Relaxed structures from a DFT study of interstitial H in amorphous In-Ga-Zn oxide (In:Ga:Zn = 5:1:3)

They can include metastable forms and reference structures, such as a clean host or a free molecule. Learned potentials proposed many of the starting structures, and made any amorphous part.

A periodic cell (Ga8HIn40O96Zn24, charge +1), relaxed in r2SCAN:
169
Lattice="12.9606 0 0 0 12.9606 0 0 0 12.9606" pbc="T T T"
O 10.486 2.227 0.071
In 11.404 0.329 0.38
In 6.532 4.023 0.448
In 2.28 6.947 0.401
Zn 8.003 11.707 0.392
O 2.044 4.788 0.453
O 4.484 10.442 0.569
Zn 11.29 3.89 0.764
O 6.666 7.683 0.809
O 8.941 9.89 0.81
O 0.417 0.773 0.946
Ga 3.598 3.52 0.925
O 4.721 5.047 0.896
O 10.581 5.737 1.078
O 6.486 12.734 1.219
O 5.285 2.418 1.344
O 9.797 12.319 1.305
Zn 0.59 11.803 1.445
O 11.707 9.034 1.579
H 3.703 0.593 1.733
Zn 3.005 9.6 1.652
O 2.887 0.09 1.838
O 0.684 6.805 1.782
Ga 10.417 10.5 1.876
Zn 11.704 7.067 2.005
O 3.526 7.591 2.032
O 12.537 3.479 2.175
O 7.291 4.912 2.242
Zn 5.432 11.301 2.21
In 1.091 4.798 2.338
In 5.421 6.429 2.295
Zn 1.456 1.537 2.429
In 7.848 8.768 2.364
O 2.669 3.153 2.539
Zn 9.207 5.495 2.455
O 1.503 10.571 2.582
Zn 9.457 0.669 2.672
O 11.94 11.351 2.746
In 6.116 1.201 2.847
O 11.229 1.271 3.162
O 8.065 1.806 3.305
O 3.999 10.269 3.292
O 6.804 10.41 3.34
O 8.848 7.142 3.413
O 9.505 9.863 3.389
In 12.835 9.458 3.512
Ga 11.594 2.967 3.689
Zn 7.391 3.67 3.726
O 6.228 7.746 3.679
O 10.157 4.16 3.804
In 2.803 11.978 3.779
O 4.984 12.747 3.768
In 2.649 7.19 3.892
O 11.729 7.537 3.941
O 1.099 0.458 4.02
O 4.345 5.66 4.085
O 1.494 5.483 4.211
In 3.93 3.632 4.297
O 5.766 2.686 4.399
In 11.715 12.538 4.411
O 9.598 12.564 4.465
In 5.268 9.381 4.657
O 1.159 8.333 4.802
In 10.059 8.375 4.843
In 8.284 10.994 4.799
Zn 8.556 1.06 5.186
O 12.684 2.935 5.183
In 7.501 6.848 5.166
O 11.562 10.018 5.271
O 2.399 2.912 5.45
O 7.554 4.732 5.36
O 3.796 8.084 5.481
O 8.059 8.977 5.513
Ga 0.85 1.472 5.578
Zn 12.683 7.097 5.614
In 9.69 4.56 5.763
O 3.193 12.244 5.783
In 5.229 12.576 5.889
O 7.342 12.631 5.897
In 1.096 4.496 5.995
O 12.415 0.239 6.205
O 9.477 6.695 6.208
O 8.647 2.508 6.346
In 4.428 6.165 6.325
O 12.202 5.424 6.423
O 5.568 10.469 6.452
O 4.624 4.099 6.588
In 6.506 3.125 6.663
O 1.198 10.537 6.667
O 2.35 6.227 6.843
O 6.222 7.043 6.816
In 2.095 8.586 6.78
Ga 12.426 10.01 6.897
O 5.182 1.38 7.085
Zn 3.483 2.466 7.143
O 1.768 1.329 7.212
Zn 7.268 9.537 7.196
O 12.9 8.236 7.365
O 8.812 10.711 7.399
In 1.983 12.202 7.529
O 9.945 4.368 7.796
Zn 8.048 12.437 7.788
Zn 11.643 12.95 7.97
O 1.129 4.061 8.214
O 11.575 10.947 8.214
In 11.997 4.517 8.335
In 9.272 2.423 8.419
In 9.559 6.486 8.362
O 3.153 8.992 8.491
O 9.707 0.357 8.554
In 4.777 10.315 8.613
O 7.137 2.83 8.702
O 10.371 8.369 8.697
Ga 9.967 10.144 8.691
O 3.672 12.064 8.72
O 11.85 2.489 8.893
In 2.342 5.707 8.887
In 6.269 7.139 8.948
O 6.498 9.172 8.889
O 6.509 12.234 8.947
O 0.472 12.882 9.018
In 4.966 0.71 9.148
In 1.113 2.007 9.101
O 4.41 6.211 9.116
O 3.413 2.173 9.243
O 7.84 5.837 9.282
In 12.338 7.99 9.534
O 11.249 6.003 9.616
O 1.27 7.158 9.855
In 7.414 4.025 10.42
O 9.738 10.628 10.437
Zn 9.799 12.554 10.442
O 9.399 2.923 10.481
In 2.411 8.792 10.524
O 0.463 9.786 10.492
Zn 3.823 3.175 10.828
O 2.722 4.84 10.767
O 4.173 9.998 10.783
In 0.126 11.839 10.785
Zn 6.894 11.867 10.789
In 11.479 2.547 10.995
Ga 4.452 5.929 11
O 0.717 2.439 11.132
O 6.109 7.203 11.147
O 11.471 0.357 11.179
O 5.407 4.349 11.2
O 5.183 0.077 11.276
O 11.998 7.733 11.648
O 1.925 12.446 11.71
O 8.366 12.872 11.718
Zn 1.083 4.304 11.755
In 10.699 6.181 11.825
O 3.652 7.381 11.846
O 9.11 7.588 11.751
Zn 8.899 9.519 11.772
O 12.014 4.458 11.932
O 7.034 10.317 11.918
In 3.756 11.675 11.968
Zn 8.809 1.776 12.068
O 7.058 2.471 12.134
In 5.425 8.966 12.222
O 8 5.074 12.27
Ga 7.549 6.839 12.267
Zn 1.688 1.259 12.432
O 3.294 2.338 12.513
In 12.767 9.273 12.69
Zn 5.809 1.112 12.786
O 12.39 11.33 12.826
O 1.858 9.006 12.913

A periodic cell (Ga8HIn40O96Zn24, charge +1), relaxed in HSE06:
169
Lattice="12.9606 0 0 0 12.9606 0 0 0 12.9606" pbc="T T T"
O 10.509 2.216 0.047
In 11.416 0.318 0.333
In 6.525 4.022 0.448
In 2.29 6.95 0.422
Zn 8.023 11.719 0.393
O 2.05 4.801 0.453
O 4.476 10.431 0.552
Zn 11.297 3.891 0.754
O 6.671 7.685 0.818
O 8.941 9.909 0.822
Ga 3.599 3.522 0.923
O 4.731 5.038 0.922
O 0.407 0.769 0.95
O 10.581 5.744 1.074
O 6.493 12.733 1.223
O 5.284 2.409 1.327
O 9.835 12.332 1.307
Zn 0.566 11.8 1.477
O 11.721 9.054 1.58
H 3.695 0.587 1.74
Zn 2.998 9.604 1.659
O 0.688 6.785 1.782
O 2.887 0.081 1.856
Ga 10.423 10.506 1.887
Zn 11.717 7.077 2.006
O 3.521 7.584 2.054
O 12.519 3.517 2.196
O 7.294 4.904 2.232
Zn 5.433 11.302 2.204
In 1.099 4.793 2.331
In 5.423 6.432 2.301
Zn 1.462 1.527 2.432
In 7.849 8.767 2.36
O 2.669 3.153 2.53
Zn 9.207 5.502 2.46
O 1.494 10.569 2.611
Zn 9.466 0.691 2.669
In 6.094 1.206 2.836
O 11.935 11.349 2.789
O 11.21 1.314 3.209
O 8.037 1.797 3.301
O 4.001 10.283 3.288
O 6.803 10.391 3.327
O 8.832 7.152 3.416
O 9.504 9.858 3.386
In 12.825 9.462 3.537
Ga 11.597 3.007 3.717
Zn 7.345 3.672 3.722
O 6.221 7.744 3.687
O 10.151 4.178 3.837
In 2.804 11.978 3.783
O 4.999 12.746 3.772
In 2.65 7.178 3.903
O 11.72 7.543 3.943
O 1.107 0.467 4.029
O 4.36 5.657 4.091
O 1.551 5.448 4.197
In 3.909 3.644 4.29
O 5.729 2.69 4.375
In 11.695 12.584 4.405
O 9.585 12.562 4.456
In 5.253 9.378 4.641
O 1.159 8.319 4.799
In 10.049 8.371 4.837
In 8.275 10.99 4.765
Zn 8.511 1.053 5.17
O 12.706 2.952 5.19
In 7.495 6.866 5.173
O 11.556 9.961 5.293
O 7.518 4.746 5.353
O 2.412 2.919 5.464
O 3.791 8.083 5.473
O 8.069 8.99 5.514
Ga 0.85 1.482 5.579
Zn 12.67 7.115 5.626
In 9.613 4.549 5.768
O 3.199 12.251 5.774
In 5.229 12.57 5.885
O 7.339 12.595 5.892
In 1.121 4.506 5.997
O 12.406 0.247 6.194
O 9.465 6.686 6.213
O 8.597 2.503 6.346
In 4.437 6.16 6.305
O 12.263 5.441 6.446
O 5.543 10.46 6.432
O 4.632 4.103 6.6
In 6.487 3.13 6.679
O 1.201 10.537 6.67
O 2.377 6.225 6.843
O 6.216 7.027 6.816
In 2.09 8.582 6.769
Ga 12.432 10.006 6.905
O 5.193 1.366 7.089
Zn 3.491 2.46 7.146
O 1.762 1.325 7.21
Zn 7.252 9.566 7.191
O 12.917 8.244 7.381
O 8.804 10.695 7.449
In 1.984 12.205 7.51
O 9.966 4.355 7.772
Zn 8.057 12.432 7.789
Zn 11.649 12.943 7.967
O 1.149 4.064 8.215
O 11.573 10.945 8.211
In 12.014 4.517 8.318
In 9.25 2.438 8.416
In 9.579 6.478 8.36
O 9.71 0.386 8.546
O 3.118 8.972 8.489
In 4.735 10.269 8.593
O 7.153 2.894 8.697
O 10.39 8.356 8.708
Ga 9.979 10.127 8.708
O 3.675 12.029 8.686
O 11.88 2.509 8.902
In 2.35 5.715 8.881
In 6.269 7.129 8.945
O 6.451 9.156 8.865
O 6.525 12.27 8.959
O 0.49 12.877 9.015
In 4.942 0.668 9.142
In 1.112 2.009 9.093
O 4.412 6.225 9.127
O 3.422 2.142 9.246
O 7.858 5.864 9.285
In 12.348 7.976 9.534
O 11.26 5.99 9.605
O 1.271 7.148 9.858
In 7.412 4.048 10.425
O 9.745 10.623 10.445
Zn 9.808 12.549 10.432
O 9.407 2.93 10.467
In 2.403 8.772 10.528
O 0.478 9.785 10.502
O 2.726 4.841 10.75
Zn 3.822 3.176 10.821
O 4.152 9.981 10.777
In 0.157 11.835 10.779
Zn 6.899 11.868 10.792
In 11.485 2.554 10.983
Ga 4.444 5.93 10.998
O 0.716 2.435 11.122
O 11.492 0.349 11.156
O 5.404 4.357 11.194
O 6.11 7.217 11.15
O 5.168 0.064 11.278
O 11.995 7.753 11.638
O 1.943 12.442 11.702
O 8.38 12.875 11.719
Zn 1.098 4.295 11.753
In 10.723 6.194 11.83
O 9.118 7.574 11.781
Zn 8.901 9.512 11.781
O 12.01 4.461 11.925
O 3.645 7.372 11.856
O 7.032 10.306 11.91
Zn 8.815 1.788 12.047
In 3.759 11.655 11.957
O 7.064 2.482 12.139
In 5.426 8.97 12.206
O 7.966 5.076 12.267
Ga 7.544 6.842 12.272
Zn 1.685 1.252 12.425
O 3.273 2.358 12.512
In 12.772 9.277 12.688
Zn 5.834 1.102 12.776
O 12.412 11.33 12.821
O 1.845 8.986 12.929

A periodic cell (Ga8HIn40O96Zn24, charge +1), relaxed in r2SCAN:
169
Lattice="12.9606 0 0 0 12.9606 0 0 0 12.9606" pbc="T T T"
O 10.503 2.201 0.098
In 2.278 6.939 0.394
Zn 7.991 11.707 0.401
In 11.453 0.3 0.485
In 6.531 4.023 0.46
O 2.045 4.772 0.454
O 4.483 10.44 0.574
Zn 11.29 3.874 0.774
O 6.661 7.676 0.816
O 8.923 9.893 0.826
O 0.449 0.856 0.916
Ga 3.595 3.514 0.932
O 4.717 5.044 0.9
Zn 1.051 11.863 1.034
O 10.578 5.722 1.085
O 6.463 12.73 1.224
O 9.777 12.32 1.313
O 5.28 2.422 1.351
H 3.647 0.519 1.635
O 11.676 9.018 1.574
Zn 3.012 9.586 1.658
O 0.672 6.8 1.755
O 2.829 0.068 1.876
Ga 10.401 10.502 1.901
Zn 11.695 7.061 2.017
O 3.519 7.587 2.03
O 12.538 3.484 2.196
Zn 5.414 11.294 2.228
In 1.091 4.805 2.342
O 7.282 4.91 2.256
In 5.412 6.421 2.305
In 7.835 8.762 2.379
Zn 1.408 1.552 2.465
O 2.661 3.156 2.549
Zn 9.201 5.49 2.462
O 1.498 10.624 2.476
Zn 9.439 0.665 2.683
O 11.889 11.329 2.776
In 6.093 1.197 2.854
O 11.23 1.266 3.135
O 8.046 1.799 3.315
O 3.973 10.254 3.318
O 8.842 7.132 3.426
O 9.474 9.848 3.401
O 6.784 10.408 3.358
In 12.831 9.511 3.464
Ga 11.58 2.962 3.694
Zn 7.385 3.663 3.737
O 6.217 7.739 3.689
O 10.138 4.146 3.815
In 2.76 11.952 3.804
O 4.957 12.74 3.766
In 2.636 7.207 3.893
O 11.731 7.548 3.936
O 1.087 0.463 4.051
O 4.316 5.658 4.089
O 1.446 5.523 4.217
In 3.922 3.624 4.305
O 5.755 2.681 4.408
In 11.714 12.536 4.405
O 9.589 12.572 4.474
In 5.264 9.377 4.673
O 1.158 8.392 4.769
In 8.284 10.99 4.808
In 10.062 8.374 4.853
Zn 8.544 1.059 5.198
O 12.664 2.939 5.195
In 7.499 6.845 5.177
O 11.538 10 5.293
O 7.548 4.726 5.372
O 2.382 2.929 5.464
O 3.785 8.083 5.49
O 8.049 8.974 5.527
Ga 0.822 1.474 5.6
Zn 12.688 7.113 5.593
In 9.686 4.559 5.775
O 3.196 12.219 5.806
In 5.228 12.571 5.879
O 7.337 12.623 5.909
In 1.079 4.511 5.995
O 12.38 0.252 6.217
O 9.47 6.691 6.22
In 4.417 6.163 6.325
O 8.635 2.501 6.365
O 12.194 5.442 6.435
O 5.56 10.468 6.469
O 4.622 4.097 6.598
In 6.503 3.125 6.677
O 1.18 10.556 6.67
O 2.341 6.232 6.844
O 6.211 7.034 6.82
In 2.085 8.604 6.773
Ga 12.413 10.01 6.905
O 5.172 1.374 7.08
Zn 3.476 2.469 7.144
O 1.763 1.315 7.215
Zn 7.271 9.538 7.21
O 12.909 8.237 7.363
O 8.817 10.708 7.416
In 1.995 12.192 7.557
O 9.942 4.359 7.807
Zn 8.056 12.435 7.798
Zn 11.643 12.945 7.988
O 1.123 4.066 8.214
O 11.584 10.95 8.241
In 11.99 4.514 8.343
In 9.27 2.413 8.437
In 9.56 6.486 8.372
O 3.131 9.01 8.494
O 9.709 0.35 8.583
In 4.773 10.312 8.614
O 7.125 2.809 8.722
O 10.377 8.371 8.701
Ga 9.97 10.146 8.711
O 3.654 12.063 8.799
O 11.85 2.481 8.909
In 2.34 5.712 8.887
O 6.494 9.165 8.895
O 6.504 12.223 8.943
In 6.271 7.131 8.95
In 4.981 0.718 9.139
In 1.109 2.022 9.087
O 4.407 6.215 9.121
O 0.504 12.881 9.066
O 3.413 2.17 9.242
O 7.84 5.825 9.285
In 12.34 7.991 9.539
O 11.247 6 9.626
O 1.266 7.15 9.871
In 7.423 4.013 10.436
O 9.403 2.91 10.499
In 2.402 8.787 10.536
O 0.462 9.787 10.491
O 9.738 10.625 10.458
Zn 9.812 12.553 10.484
Zn 3.831 3.179 10.821
O 2.722 4.838 10.767
O 4.183 9.972 10.781
In 0.106 11.828 10.808
Zn 6.911 11.858 10.779
In 11.483 2.519 11.021
Ga 4.458 5.926 11.003
O 0.733 2.446 11.114
O 11.479 0.346 11.231
O 5.412 4.344 11.202
O 6.115 7.194 11.15
O 5.19 0.096 11.268
O 11.996 7.734 11.65
Zn 1.076 4.321 11.75
O 8.351 12.87 11.727
In 10.705 6.176 11.837
O 9.113 7.585 11.762
Zn 8.896 9.517 11.793
O 12.018 4.445 11.939
O 3.659 7.374 11.854
O 7.025 10.314 11.919
In 3.806 11.662 11.927
O 1.888 12.328 12
Zn 8.826 1.764 12.105
O 7.074 2.47 12.155
In 5.429 8.95 12.237
O 8.002 5.069 12.282
Ga 7.552 6.834 12.274
Zn 1.695 1.309 12.4
O 3.325 2.324 12.509
In 12.754 9.265 12.717
Zn 5.818 1.116 12.792
O 12.414 11.329 12.838
O 1.853 8.995 12.892

A periodic cell (Ga8HIn40O96Zn24, charge +1), relaxed in HSE06:
169
Lattice="12.9606 0 0 0 12.9606 0 0 0 12.9606" pbc="T T T"
O 10.523 2.192 0.071
In 11.454 0.288 0.414
In 2.287 6.942 0.414
Zn 8.015 11.719 0.407
In 6.523 4.021 0.458
O 2.051 4.787 0.452
O 4.481 10.422 0.564
Zn 11.301 3.872 0.768
O 6.666 7.678 0.826
O 8.926 9.914 0.839
O 0.431 0.847 0.913
Ga 3.596 3.516 0.929
O 4.726 5.035 0.927
O 10.58 5.724 1.084
Zn 1.033 11.863 1.052
O 6.472 12.728 1.226
O 5.277 2.411 1.332
O 9.821 12.334 1.32
H 3.629 0.534 1.632
O 11.691 9.038 1.574
Zn 3.01 9.586 1.67
O 0.676 6.78 1.753
O 2.828 0.067 1.879
Ga 10.412 10.508 1.917
Zn 11.707 7.07 2.018
O 3.512 7.58 2.053
O 12.527 3.51 2.216
O 7.285 4.901 2.244
Zn 5.417 11.296 2.226
In 1.097 4.801 2.332
In 5.415 6.424 2.312
In 7.837 8.762 2.374
Zn 1.398 1.549 2.461
O 2.658 3.155 2.537
Zn 9.201 5.497 2.469
O 1.494 10.626 2.494
Zn 9.455 0.689 2.685
In 6.074 1.202 2.839
O 11.885 11.316 2.833
O 11.212 1.311 3.201
O 8.02 1.79 3.311
O 3.975 10.271 3.319
O 6.784 10.388 3.346
O 8.823 7.141 3.43
O 9.473 9.841 3.399
In 12.824 9.511 3.491
Ga 11.587 3.003 3.729
Zn 7.337 3.665 3.732
O 6.209 7.737 3.697
O 10.139 4.168 3.847
In 2.762 11.962 3.798
O 4.972 12.742 3.768
In 2.638 7.193 3.906
O 11.721 7.552 3.938
O 1.098 0.479 4.056
O 4.334 5.653 4.096
O 1.505 5.485 4.2
In 3.9 3.635 4.294
O 5.716 2.684 4.38
In 11.697 12.578 4.404
O 9.575 12.567 4.47
In 5.249 9.374 4.659
O 1.158 8.377 4.766
In 10.051 8.368 4.848
In 8.274 10.986 4.775
Zn 8.498 1.05 5.183
O 12.687 2.959 5.21
In 7.493 6.864 5.184
O 11.534 9.938 5.322
O 7.511 4.739 5.363
O 2.398 2.938 5.478
O 3.78 8.082 5.484
O 8.057 8.987 5.53
Ga 0.826 1.486 5.6
Zn 12.673 7.135 5.608
In 9.606 4.546 5.778
O 3.194 12.232 5.788
In 5.224 12.565 5.875
O 7.33 12.587 5.903
In 1.107 4.523 5.998
O 12.382 0.257 6.207
O 9.457 6.681 6.225
In 4.427 6.156 6.307
O 8.587 2.496 6.363
O 12.258 5.464 6.459
O 5.532 10.46 6.451
O 4.631 4.1 6.612
In 6.485 3.129 6.693
O 1.184 10.551 6.676
O 2.37 6.228 6.845
O 6.207 7.018 6.821
In 2.082 8.599 6.765
Ga 12.419 10.003 6.918
O 5.184 1.361 7.085
Zn 3.486 2.465 7.148
O 1.759 1.316 7.214
Zn 7.253 9.569 7.206
O 12.93 8.243 7.384
O 8.807 10.693 7.47
In 1.99 12.2 7.531
O 9.964 4.347 7.781
Zn 8.061 12.431 7.798
Zn 11.647 12.94 7.982
O 1.143 4.071 8.218
O 11.581 10.949 8.239
In 12.008 4.516 8.324
In 9.249 2.431 8.432
In 9.582 6.478 8.368
O 3.1 8.981 8.496
O 9.711 0.38 8.571
In 4.728 10.263 8.595
O 7.147 2.88 8.714
O 10.398 8.358 8.712
Ga 9.983 10.129 8.729
O 3.657 12.025 8.747
O 11.879 2.504 8.915
In 2.349 5.721 8.883
In 6.272 7.121 8.947
O 6.445 9.149 8.872
O 6.522 12.264 8.961
In 4.951 0.671 9.134
In 1.108 2.025 9.081
O 4.41 6.227 9.133
O 0.524 12.877 9.062
O 3.423 2.138 9.247
O 7.861 5.855 9.29
In 12.351 7.973 9.54
O 11.257 5.986 9.616
O 1.268 7.138 9.879
In 7.421 4.039 10.439
O 9.411 2.919 10.484
In 2.393 8.769 10.544
O 0.475 9.785 10.498
O 9.747 10.62 10.467
Zn 9.816 12.548 10.467
Zn 3.831 3.181 10.814
O 2.728 4.839 10.75
O 4.157 9.962 10.78
In 0.137 11.822 10.796
Zn 6.912 11.858 10.788
In 11.489 2.529 11.005
Ga 4.451 5.927 11.002
O 0.732 2.442 11.106
O 11.496 0.341 11.198
O 5.411 4.353 11.198
O 6.118 7.207 11.154
O 5.165 0.075 11.275
O 11.995 7.748 11.642
Zn 1.09 4.312 11.746
O 8.367 12.872 11.73
In 10.727 6.186 11.844
O 9.122 7.57 11.797
Zn 8.9 9.509 11.805
O 12.014 4.447 11.934
O 3.657 7.365 11.867
O 7.023 10.3 11.912
In 3.801 11.639 11.936
O 1.9 12.324 11.993
Zn 8.828 1.779 12.079
O 7.076 2.479 12.156
In 5.43 8.952 12.22
O 7.97 5.071 12.279
Ga 7.548 6.836 12.28
Zn 1.691 1.301 12.395
O 3.303 2.345 12.506
In 12.757 9.266 12.713
Zn 5.84 1.105 12.78
O 12.429 11.326 12.823
O 1.84 8.976 12.902

A periodic cell (Ga8HIn40O96Zn24, charge -1), relaxed in r2SCAN:
169
Lattice="12.9606 0 0 0 12.9606 0 0 0 12.9606" pbc="T T T"
O 10.493 2.232 0.08
In 6.55 4.076 0.413
O 2.054 4.788 0.42
In 2.264 6.953 0.405
Zn 8.006 11.724 0.41
In 11.504 0.374 0.501
Zn 11.239 3.936 0.708
O 4.544 10.296 0.706
O 6.698 7.673 0.831
O 8.941 9.914 0.833
O 0.499 0.928 0.878
Ga 3.642 3.524 0.862
O 4.726 5.079 0.892
O 10.537 5.782 1.049
O 5.316 2.469 1.284
Zn 0.932 11.825 1.327
O 9.831 12.329 1.286
O 6.507 12.732 1.259
O 11.673 9.015 1.569
O 2.811 12.602 1.596
O 0.689 6.767 1.797
Zn 3.033 9.516 1.757
Ga 10.425 10.511 1.898
Zn 11.716 7.043 1.988
O 12.44 3.63 2.147
O 3.513 7.542 2.058
O 7.288 4.931 2.235
Zn 1.809 1.349 2.271
In 1.129 4.742 2.309
In 5.446 6.442 2.297
Zn 5.435 11.306 2.266
Zn 9.198 5.507 2.447
In 7.839 8.795 2.376
O 2.734 3.105 2.48
Zn 9.372 0.673 2.624
O 1.482 10.405 2.627
O 11.956 11.324 2.743
In 6.009 1.218 2.811
O 11.193 1.284 3.022
O 7.992 1.79 3.289
O 8.835 7.148 3.418
O 9.501 9.869 3.41
O 4.019 10.211 3.375
O 6.817 10.432 3.39
In 12.82 9.417 3.517
Ga 11.565 2.973 3.613
Zn 7.365 3.662 3.699
O 6.234 7.775 3.687
In 2.809 11.912 3.732
O 10.102 4.139 3.775
O 4.939 12.751 3.782
O 1.174 0.461 3.919
In 2.689 7.173 3.947
O 11.729 7.501 3.929
O 4.432 5.701 4.121
O 1.681 5.361 4.172
In 3.899 3.701 4.297
In 11.69 12.583 4.306
O 5.722 2.711 4.368
O 9.572 12.582 4.425
In 5.303 9.385 4.732
In 10.049 8.353 4.832
In 8.29 11.002 4.847
O 1.16 8.262 4.853
O 12.69 2.928 5.079
Zn 8.509 1.064 5.162
In 7.488 6.849 5.167
O 7.535 4.731 5.341
O 11.545 9.917 5.286
O 2.406 2.908 5.447
Ga 0.859 1.462 5.464
O 3.818 8.082 5.545
Zn 12.663 7.116 5.646
O 8.046 8.983 5.553
In 9.67 4.542 5.742
O 3.163 12.204 5.752
In 5.186 12.594 5.931
O 7.326 12.649 5.932
In 1.08 4.485 5.967
O 12.365 0.249 6.102
O 9.47 6.691 6.189
O 8.735 2.52 6.29
O 12.186 5.41 6.362
In 4.445 6.172 6.399
O 5.562 10.498 6.5
In 6.5 3.133 6.638
O 4.615 4.112 6.586
O 1.176 10.521 6.676
O 6.253 7.054 6.847
In 2.114 8.593 6.827
O 2.344 6.234 6.855
Ga 12.413 9.976 6.899
O 1.672 1.3 7.119
O 5.189 1.405 7.104
Zn 3.453 2.45 7.142
Zn 7.228 9.559 7.234
O 12.906 8.218 7.404
O 8.769 10.737 7.439
In 1.959 12.213 7.498
O 9.942 4.425 7.781
Zn 7.971 12.45 7.855
Zn 11.613 12.928 7.889
O 1.065 4.109 8.177
O 11.546 10.951 8.165
In 11.974 4.565 8.322
In 9.545 6.523 8.344
In 9.35 2.44 8.386
O 3.148 9.084 8.541
O 9.69 0.349 8.557
O 7.294 3.004 8.583
O 3.675 12.165 8.64
O 10.369 8.398 8.685
Ga 9.953 10.169 8.703
In 4.777 10.421 8.751
O 11.776 2.519 8.858
In 2.322 5.711 8.896
O 6.465 9.2 8.936
In 1.043 2.019 9.019
In 6.275 7.17 8.982
O 6.431 12.205 9.01
O 0.401 12.889 8.974
O 3.165 2.238 9.129
O 4.409 6.241 9.094
In 4.903 0.776 9.264
O 7.866 5.908 9.34
O 11.244 6.048 9.604
In 12.34 8.019 9.563
O 1.289 7.195 9.871
H 5.473 2.169 10.22
In 7.442 4.024 10.404
O 9.401 2.904 10.479
O 0.422 9.819 10.502
O 9.81 10.639 10.462
Zn 9.801 12.572 10.47
In 2.401 8.861 10.57
Zn 3.957 3.136 10.701
O 2.773 4.819 10.735
In 0.124 11.887 10.79
O 4.097 10.116 10.909
Zn 6.791 11.892 10.882
In 11.467 2.543 11.001
Ga 4.435 5.949 10.995
O 0.67 2.478 11.065
O 11.468 0.359 11.241
O 5.471 4.443 11.223
O 6.103 7.25 11.165
O 5.119 12.87 11.487
O 1.957 12.507 11.582
Zn 1.117 4.285 11.723
O 9.111 7.632 11.735
O 12.004 7.748 11.669
O 8.343 12.87 11.72
In 10.677 6.207 11.809
O 3.635 7.388 11.848
Zn 8.904 9.557 11.781
O 12 4.488 11.896
O 7.053 10.299 11.933
Zn 8.828 1.759 12.09
O 7.101 2.498 12.156
In 5.41 9.001 12.209
Zn 1.71 1.318 12.308
O 8.057 5.111 12.254
Ga 7.558 6.869 12.259
O 3.313 2.394 12.42
In 3.649 11.726 12.397
In 12.752 9.31 12.711
Zn 5.802 1.142 12.763
O 1.845 9.011 12.911
O 12.533 11.386 12.888
